Relaxed crystal structures

KNi3Te3 (Immm), relaxed in r2SCAN+rVV10:
{"group": "Immm", "cell": {"a": 3.81, "b": 11.251, "c": 16.03}, "sites": [["K", "4g", 0, 0.3118, 0], ["Ni", "4j", 0.5, 0, 0.2568], ["Ni", "8l", 0, 0.167, 0.2516], ["Te", "4i", 0, 0, 0.3587], ["Te", "8l", 0, 0.3404, 0.351]]}

KRh3Te3 (Immm), relaxed in r2SCAN+rVV10:
{"group": "Immm", "cell": {"a": 4.064, "b": 12.089, "c": 14.57}, "sites": [["K", "4g", 0, 0.3188, 0], ["Rh", "4j", 0.5, 0, 0.2579], ["Rh", "8l", 0, 0.1663, 0.2532], ["Te", "4i", 0, 0, 0.369], ["Te", "8l", 0, 0.34, 0.3583]]}

KPd3Te3 (Immm), relaxed in r2SCAN+rVV10:
{"group": "Immm", "cell": {"a": 4.396, "b": 13.054, "c": 12.943}, "sites": [["K", "4g", 0, 0.3261, 0], ["Pd", "4j", 0.5, 0, 0.2565], ["Pd", "8l", 0, 0.1719, 0.2508], ["Te", "4i", 0, 0, 0.3697], ["Te", "8l", 0, 0.3406, 0.3659]]}

KRh3Te3 (P31m), relaxed in r2SCAN+rVV10:
{"group": "P31m", "cell": {"a": 6.969, "c": 8.555}, "sites": [["K", "2b", "1/3", "2/3", 0], ["Rh", "1a", 0, 0, 0.4784], ["Rh", "2b", "1/3", "2/3", 0.4109], ["Rh", "3c", 0.638, 0, 0.5795], ["Te", "3c", 0.3144, 0, 0.3003], ["Te", "3c", 0.3115, 0, 0.7128]]}

KPd3Te3 (P31m), relaxed in r2SCAN+rVV10:
{"group": "P31m", "cell": {"a": 6.945, "c": 9.127}, "sites": [["K", "2b", "1/3", "2/3", 0], ["Pd", "1a", 0, 0, 0.428], ["Pd", "2b", "1/3", "2/3", 0.4235], ["Pd", "3c", 0.6632, 0, 0.5775], ["Te", "3c", 0.3295, 0, 0.2888], ["Te", "3c", 0.329, 0, 0.7129]]}

KCo3Te3 (C2/m), relaxed in r2SCAN+rVV10:
{"group": "C2/m", "cell": {"a": 16.126, "b": 11.73, "c": 3.988, "beta": 104.09}, "sites": [["K", "4g", 0, 0.1833, 0], ["Co", "4i", 0.2452, 0, 0.2186], ["Co", "8j", 0.2499, 0.3347, 0.26], ["Te", "4i", 0.1393, 0, 0.6148], ["Te", "8j", 0.1463, 0.3371, 0.6538]]}

RbNi3Te3 (Fmmm), relaxed in r2SCAN+rVV10:
{"group": "Fmmm", "cell": {"a": 5.321, "b": 16.021, "c": 16.961}, "sites": [["Rb", "8h", 0, 0.3477, 0], ["Ni", "8f", 0.25, 0.25, 0.25], ["Ni", "16k", 0.25, 0.084, 0.25], ["Te", "8i", 0, 0, 0.3469], ["Te", "16m", 0, 0.3334, 0.3487]]}

KCu3Te3 (Cmcm), relaxed in r2SCAN+rVV10:
{"group": "Cmcm", "cell": {"a": 3.972, "b": 16.244, "c": 11.609}, "sites": [["K", "4a", 0, 0, 0], ["Cu", "4c", 0, 0.7732, 0.25], ["Cu", "8f", 0, 0.2591, 0.4089], ["Te", "4c", 0, 0.3741, 0.25], ["Te", "8f", 0, 0.3435, 0.5974]]}

KCu3Te3 (Fmmm), relaxed in r2SCAN+rVV10:
{"group": "Fmmm", "cell": {"a": 5.523, "b": 16.672, "c": 16.022}, "sites": [["K", "8h", 0, 0.3446, 0], ["Cu", "8f", 0.25, 0.25, 0.25], ["Cu", "16k", 0.25, 0.0836, 0.25], ["Te", "8i", 0, 0, 0.3549], ["Te", "16m", 0, 0.3335, 0.3565]]}

KAg3Te3 (Fmmm), relaxed in r2SCAN+rVV10:
{"group": "Fmmm", "cell": {"a": 5.883, "b": 17.683, "c": 16.288}, "sites": [["K", "8h", 0, 0.3415, 0], ["Ag", "8f", 0.25, 0.25, 0.25], ["Ag", "16k", 0.25, 0.0834, 0.25], ["Te", "8i", 0, 0, 0.3665], ["Te", "16m", 0, 0.3333, 0.3679]]}

KCu3Te3 (Immm), relaxed in r2SCAN+rVV10:
{"group": "Immm", "cell": {"a": 3.964, "b": 11.641, "c": 15.842}, "sites": [["K", "4g", 0, 0.3153, 0], ["Cu", "4j", 0.5, 0, 0.2564], ["Cu", "8l", 0, 0.1689, 0.2506], ["Te", "4i", 0, 0, 0.3608], ["Te", "8l", 0, 0.3402, 0.3553]]}

KCu3Te3 (C2/m), relaxed in r2SCAN+rVV10:
{"group": "C2/m", "cell": {"a": 16.645, "b": 5.53, "c": 8.483, "beta": 109.23}, "sites": [["K", "4i", 0.3443, 0, 0.0011], ["Cu", "4h", 0, 0.2511, 0.5], ["Cu", "8j", 0.1676, 0.2504, 0.5042], ["Te", "4i", 0.5495, 0, 0.2915], ["Te", "4i", 0.882, 0, 0.2857], ["Te", "4i", 0.212, 0, 0.287]]}
